Relaxed structures: Fd-3m Ge(110) on Pca21 HfO2(110)

3 cells of Ge(110) on 2 of HfO2(110), with [1-1-2] along [1-10]; the film is strained by +4.5% and +2.8% in the plane and −1.7% along its normal. The learned potential PET-MAD placed the film on the substrate, for up to three pairs of terminations. DFT then relaxed up to 6 Å on each side of the interface, with the rest of the substrate held and the rest of the film rigid, and the same atoms of each slab alone.

The interface (Ge66H6Hf40O80), relaxed in r2SCAN+rVV10:
192
Lattice="0 7.2403 0 -10.0742 0 0 0 0 53.76" pbc="T T F"
O -6.673 0.472 7.032
O -1.636 0.472 7.032
O -8.86 3.314 7
O -3.823 3.314 7
O -6.254 3.242 7.176
O -1.217 3.242 7.176
Hf -10.042 4.904 7.444
Hf -5.005 4.904 7.444
Hf -5.096 1.577 7.477
Hf -0.059 1.577 7.477
O -9.226 6.813 7.523
O -4.189 6.813 7.523
O -6.809 5.319 8.335
O -1.772 5.319 8.335
Hf -7.547 3.36 8.753
Hf -2.51 3.36 8.753
Hf -7.533 7.155 8.776
Hf -2.496 7.155 8.776
O -8.802 1.675 9.102
O -3.765 1.675 9.102
O -6.259 1.631 9.211
O -1.222 1.631 9.211
O -9.323 4.509 9.204
O -4.286 4.509 9.204
O -6.851 3.944 10.624
O -1.814 3.944 10.624
O -8.816 6.786 10.577
O -3.778 6.786 10.577
O -6.296 6.698 10.718
O -1.259 6.698 10.718
Hf -10.053 1.244 10.89
Hf -5.016 1.244 10.89
Hf -5.059 5.037 11.037
Hf -0.022 5.037 11.037
O -9.371 3.073 11.486
O -4.334 3.073 11.486
O -6.862 1.577 11.93
O -1.824 1.577 11.93
Hf -7.553 6.875 12.436
Hf -2.515 6.875 12.436
Hf -7.553 3.377 12.564
Hf -2.515 3.377 12.564
O -8.813 5.201 12.71
O -3.776 5.201 12.71
O -9.38 0.687 12.784
O -4.343 0.687 12.784
O -6.295 5.086 12.82
O -1.258 5.086 12.82
O -8.813 3.036 14.225
O -3.776 3.036 14.225
O -6.862 0.195 14.26
O -1.824 0.195 14.26
O -6.295 2.921 14.335
O -1.258 2.921 14.335
Hf -10.071 4.745 14.481
Hf -5.034 4.745 14.481
Hf -10.071 1.247 14.609
Hf -5.034 1.247 14.609
O -9.38 6.545 15.115
O -4.343 6.545 15.115
O -6.862 5.05 15.547
O -1.824 5.05 15.547
Hf -7.553 3.107 16.053
Hf -2.515 3.107 16.053
Hf -7.553 6.85 16.181
Hf -2.515 6.85 16.181
O -8.813 1.434 16.327
O -3.776 1.434 16.327
O -6.295 1.319 16.437
O -1.258 1.319 16.437
O -9.38 4.16 16.402
O -4.343 4.16 16.402
O -8.813 6.509 17.842
O -3.776 6.509 17.842
O -6.862 3.668 17.878
O -1.824 3.668 17.878
O -6.295 6.394 17.953
O -1.258 6.394 17.953
Hf -10.071 0.978 18.098
Hf -5.034 0.978 18.098
Hf -10.071 4.721 18.226
Hf -5.034 4.721 18.226
O -4.346 2.77 18.72
O -9.38 2.776 18.771
O -6.834 1.294 19.182
O -1.803 1.269 19.18
Hf -7.52 6.593 19.688
Hf -2.534 6.565 19.651
Hf -7.557 3.101 19.839
Hf -2.563 3.056 19.792
O -3.787 4.908 19.923
O -8.829 4.962 19.898
O -9.278 0.445 20.049
O -1.291 4.749 19.994
O -4.267 0.45 20.06
O -6.292 4.768 20.103
O -1.62 6.902 21.433
O -6.257 2.573 21.542
O -1.248 2.622 21.498
O -3.77 2.829 21.545
O -6.718 7.031 21.531
O -8.789 3.05 21.628
Hf -0.134 4.529 21.622
Hf -0.022 0.996 21.83
Hf -5.03 4.464 21.83
Hf -4.986 0.928 21.921
O -4.193 6.202 22.355
O -9.34 6.096 22.475
O -1.706 4.667 22.926
O -6.738 4.727 22.986
O -8.585 1.103 23.08
Hf -7.445 2.724 23.303
Hf -2.482 2.722 23.334
Hf -7.622 6.539 23.371
Hf -2.405 6.64 23.36
O -3.66 1.073 23.455
O -1.189 1.019 23.558
O -6.213 1.019 23.853
O -4.327 3.901 23.887
O -8.643 3.593 24.561
Ge -4.548 4.992 25.494
Ge -5.919 0.19 25.732
Ge -8.472 0.18 25.863
Ge -1.613 3.011 25.896
Ge -2.101 5.45 25.855
Ge -9.259 2.666 26.03
Ge -4.854 1.566 27.649
Ge -5.742 3.928 27.564
Ge -2.371 1.693 27.808
Ge -8.249 3.988 27.813
Ge -9.142 6.345 27.905
Ge -1.559 6.564 27.912
Ge -4.904 5.179 29.638
Ge -5.743 0.353 29.669
Ge -8.243 0.384 29.772
Ge -9.09 2.762 29.768
Ge -1.539 2.858 29.782
Ge -2.408 5.223 29.767
Ge -4.896 1.602 31.707
Ge -2.388 1.57 31.707
Ge -8.254 4.015 31.707
Ge -5.747 3.984 31.707
Ge -9.104 6.397 31.707
Ge -1.538 6.429 31.707
Ge -8.254 0.395 33.674
Ge -5.747 0.363 33.674
Ge -9.104 2.777 33.674
Ge -1.538 2.809 33.674
Ge -4.896 5.222 33.674
Ge -2.388 5.19 33.674
Ge -4.896 1.602 35.641
Ge -2.388 1.57 35.641
Ge -8.254 4.015 35.641
Ge -5.747 3.984 35.641
Ge -9.104 6.397 35.641
Ge -1.538 6.429 35.641
Ge -8.254 0.395 37.608
Ge -5.747 0.363 37.608
Ge -9.104 2.777 37.608
Ge -1.538 2.809 37.608
Ge -4.896 5.222 37.608
Ge -2.388 5.19 37.608
Ge -4.896 1.602 39.574
Ge -2.388 1.57 39.574
Ge -8.254 4.015 39.574
Ge -5.747 3.984 39.574
Ge -9.104 6.397 39.574
Ge -1.538 6.429 39.574
Ge -8.255 0.394 41.544
Ge -5.744 0.366 41.544
Ge -9.102 2.779 41.544
Ge -1.539 2.807 41.544
Ge -4.897 5.221 41.544
Ge -2.386 5.193 41.544
Ge -4.893 1.609 43.512
Ge -2.392 1.567 43.512
Ge -8.251 4.022 43.512
Ge -5.75 3.98 43.512
Ge -9.108 6.393 43.512
Ge -1.535 6.435 43.512
Ge -5.768 0.334 45.414
Ge -8.235 0.433 45.413
Ge -9.126 2.747 45.414
Ge -1.519 2.846 45.413
Ge -2.41 5.16 45.414
Ge -4.877 5.26 45.413
H -5.284 0.994 46.721
H -2.008 2.182 46.716
H -8.642 3.407 46.721
H -5.366 4.596 46.716
H -1.926 5.821 46.721
H -8.724 7.009 46.716

The strained slab of Fd-3m Ge(110) alone (Ge66H6), relaxed in r2SCAN+rVV10:
72
Lattice="0 7.2403 0 -10.0742 0 0 0 0 34.56" pbc="T T F"
Ge -8.439 0.137 6.666
Ge -2.215 5.343 6.668
Ge -6.037 0.093 7.418
Ge -9.211 2.415 7.442
Ge -1.443 3.063 7.439
Ge -4.617 5.386 7.416
Ge -1.553 6.309 8.921
Ge -9.095 6.41 8.921
Ge -2.423 1.437 8.981
Ge -4.901 1.565 8.993
Ge -5.748 3.914 8.993
Ge -8.226 4.041 8.982
Ge -8.268 0.328 10.938
Ge -9.102 2.727 10.928
Ge -1.547 2.75 10.928
Ge -2.381 5.149 10.938
Ge -5.763 0.308 10.952
Ge -4.886 5.17 10.952
Ge -4.899 1.547 12.925
Ge -2.391 1.515 12.925
Ge -5.75 3.929 12.925
Ge -8.257 3.961 12.925
Ge -9.107 6.342 12.925
Ge -1.54 6.374 12.925
Ge -8.257 0.34 14.891
Ge -5.75 0.309 14.891
Ge -9.107 2.722 14.891
Ge -1.54 2.754 14.891
Ge -2.391 5.136 14.891
Ge -4.899 5.167 14.891
Ge -4.899 1.547 16.858
Ge -2.391 1.515 16.858
Ge -5.75 3.929 16.858
Ge -8.257 3.961 16.858
Ge -9.107 6.342 16.858
Ge -1.54 6.374 16.858
Ge -8.257 0.34 18.825
Ge -5.75 0.309 18.825
Ge -9.107 2.722 18.825
Ge -1.54 2.754 18.825
Ge -2.391 5.136 18.825
Ge -4.899 5.167 18.825
Ge -4.899 1.547 20.791
Ge -2.391 1.515 20.792
Ge -5.75 3.929 20.792
Ge -8.257 3.961 20.791
Ge -9.107 6.342 20.792
Ge -1.54 6.374 20.791
Ge -8.258 0.339 22.761
Ge -5.747 0.311 22.761
Ge -9.105 2.724 22.761
Ge -1.542 2.753 22.761
Ge -2.389 5.138 22.761
Ge -4.9 5.166 22.761
Ge -2.395 1.512 24.73
Ge -4.896 1.554 24.729
Ge -5.753 3.925 24.73
Ge -8.254 3.967 24.729
Ge -9.111 6.339 24.73
Ge -1.538 6.381 24.729
Ge -5.771 0.279 26.631
Ge -8.238 0.378 26.63
Ge -9.129 2.692 26.631
Ge -1.522 2.791 26.63
Ge -2.413 5.106 26.631
Ge -4.88 5.205 26.63
H -5.287 0.939 27.939
H -2.011 2.127 27.933
H -8.645 3.353 27.939
H -5.369 4.541 27.933
H -1.929 5.766 27.939
H -8.727 6.954 27.933

The interface (Ge66H6Hf40O80), relaxed in r2SCAN+rVV10:
192
Lattice="0 7.2403 0 -10.0742 0 0 0 0 53.76" pbc="T T F"
O -7.279 5.448 6.572
O -2.242 5.448 6.572
Hf -7.733 3.586 7.338
Hf -2.696 3.586 7.338
O -8.729 1.646 7.459
O -6.272 1.599 7.456
O -3.692 1.646 7.459
O -1.235 1.599 7.456
Hf -7.48 7.216 7.506
Hf -2.443 7.216 7.506
O -9.501 4.338 7.617
O -4.464 4.338 7.617
O -6.934 4.017 9.043
O -1.897 4.017 9.043
O -8.838 6.777 8.959
O -3.801 6.777 8.959
Hf -10.068 1.331 9.082
Hf -5.031 1.331 9.082
O -6.289 6.713 9.113
O -1.252 6.713 9.113
Hf -10.07 5.002 9.399
Hf -5.033 5.002 9.399
O -9.409 3.06 9.92
O -4.372 3.06 9.92
O -6.886 1.602 10.275
O -1.849 1.602 10.275
Hf -7.582 6.926 10.857
Hf -2.545 6.926 10.857
Hf -7.568 3.368 10.988
Hf -2.531 3.368 10.988
O -8.808 5.207 11.111
O -3.771 5.207 11.111
O -9.385 0.696 11.165
O -4.348 0.696 11.165
O -6.296 5.075 11.213
O -1.259 5.075 11.213
O -8.813 3.036 12.626
O -3.776 3.036 12.626
O -6.862 0.195 12.661
O -1.824 0.195 12.661
O -6.295 2.921 12.736
O -1.258 2.921 12.736
Hf -10.071 4.745 12.882
Hf -5.034 4.745 12.882
Hf -10.071 1.247 13.01
Hf -5.034 1.247 13.01
O -9.38 6.545 13.516
O -4.343 6.545 13.516
O -6.862 5.05 13.948
O -1.824 5.05 13.948
Hf -7.553 3.107 14.454
Hf -2.515 3.107 14.454
Hf -7.553 6.85 14.582
Hf -2.515 6.85 14.582
O -8.813 1.434 14.728
O -3.776 1.434 14.728
O -6.295 1.319 14.838
O -1.258 1.319 14.838
O -9.38 4.16 14.803
O -4.343 4.16 14.803
O -8.813 6.509 16.243
O -3.776 6.509 16.243
O -6.862 3.668 16.278
O -1.824 3.668 16.278
O -6.295 6.394 16.354
O -1.258 6.394 16.354
Hf -10.071 0.978 16.499
Hf -5.034 0.978 16.499
Hf -10.071 4.721 16.627
Hf -5.034 4.721 16.627
O -9.38 2.778 17.133
O -4.343 2.778 17.133
O -6.862 1.283 17.565
O -1.824 1.283 17.565
Hf -7.553 6.581 18.072
Hf -2.515 6.581 18.072
Hf -7.553 3.083 18.199
Hf -2.515 3.083 18.199
O -8.813 4.907 18.345
O -3.776 4.907 18.345
O -9.38 0.393 18.42
O -4.343 0.393 18.42
O -6.295 4.792 18.455
O -1.258 4.792 18.455
O -8.812 2.742 19.851
O -3.768 2.729 19.875
O -1.843 7.136 19.9
O -6.88 7.177 19.906
O -6.285 2.623 19.961
O -1.251 2.61 19.984
Hf -5.039 4.438 20.098
Hf -0.002 4.44 20.094
Hf -5.036 0.949 20.242
Hf -0.006 0.938 20.225
O -9.419 6.234 20.758
O -4.384 6.236 20.761
O -1.881 4.719 21.14
O -6.877 4.775 21.118
Hf -7.54 2.842 21.712
Hf -2.474 2.809 21.756
Hf -2.524 6.498 21.86
Hf -7.57 6.555 21.865
O -3.761 1.119 22.02
O -8.838 1.155 21.963
O -9.388 3.837 22.025
O -1.274 1.013 22.094
O -6.309 1.084 22.138
O -4.401 3.766 22.077
O -3.804 6.089 23.444
O -1.199 6.078 23.431
O -1.672 3.322 23.512
O -7.003 3.568 23.466
O -6.275 6.176 23.458
O -8.836 6.275 23.491
Hf -4.982 0.468 23.623
Hf -10.07 0.576 23.615
Hf -5.232 4.399 23.724
Hf -0.063 4.472 23.729
O -9.305 2.07 24.733
O -4.884 2.507 24.66
Ge -2.222 0.146 26.079
Ge -5.748 2.114 26.299
Ge -8.334 2.474 26.254
Ge -4.751 7.074 26.317
Ge -9.137 4.818 26.355
Ge -1.411 5.164 26.88
Ge -9.11 1.167 28.21
Ge -1.519 1.175 28.207
Ge -2.491 3.475 28.196
Ge -4.967 3.592 28.177
Ge -5.708 5.981 28.243
Ge -8.199 6.081 28.222
Ge -9.081 4.805 30.142
Ge -1.523 4.85 30.113
Ge -8.248 2.412 30.154
Ge -5.757 2.366 30.164
Ge -4.882 7.23 30.181
Ge -2.381 7.233 30.167
Ge -9.098 1.179 32.126
Ge -1.531 1.211 32.126
Ge -4.889 3.624 32.126
Ge -2.382 3.593 32.126
Ge -8.247 6.038 32.126
Ge -5.74 6.006 32.126
Ge -4.889 0.004 34.093
Ge -8.247 2.418 34.093
Ge -5.74 2.386 34.093
Ge -9.098 4.8 34.093
Ge -1.531 4.831 34.093
Ge -2.382 7.213 34.093
Ge -9.098 1.179 36.059
Ge -1.531 1.211 36.059
Ge -4.889 3.624 36.059
Ge -2.382 3.593 36.059
Ge -8.247 6.038 36.059
Ge -5.74 6.006 36.059
Ge -4.889 0.004 38.026
Ge -8.247 2.418 38.026
Ge -5.74 2.386 38.026
Ge -9.098 4.8 38.026
Ge -1.531 4.831 38.026
Ge -2.382 7.213 38.026
Ge -9.098 1.179 39.993
Ge -1.531 1.211 39.993
Ge -4.889 3.624 39.993
Ge -2.382 3.593 39.993
Ge -8.247 6.038 39.993
Ge -5.74 6.006 39.993
Ge -4.891 0.003 41.962
Ge -8.249 2.416 41.962
Ge -5.737 2.388 41.962
Ge -9.095 4.802 41.962
Ge -1.533 4.83 41.962
Ge -2.379 7.215 41.962
Ge -9.102 1.176 43.931
Ge -1.528 1.218 43.93
Ge -4.886 3.631 43.93
Ge -2.386 3.589 43.931
Ge -8.244 6.045 43.93
Ge -5.744 6.003 43.931
Ge -4.871 0.042 45.831
Ge -5.761 2.356 45.832
Ge -8.229 2.455 45.831
Ge -9.119 4.77 45.832
Ge -1.513 4.869 45.831
Ge -2.403 7.183 45.832
H -1.919 0.603 47.14
H -8.718 1.791 47.134
H -5.277 3.017 47.14
H -2.002 4.205 47.134
H -8.635 5.43 47.14
H -5.36 6.618 47.134
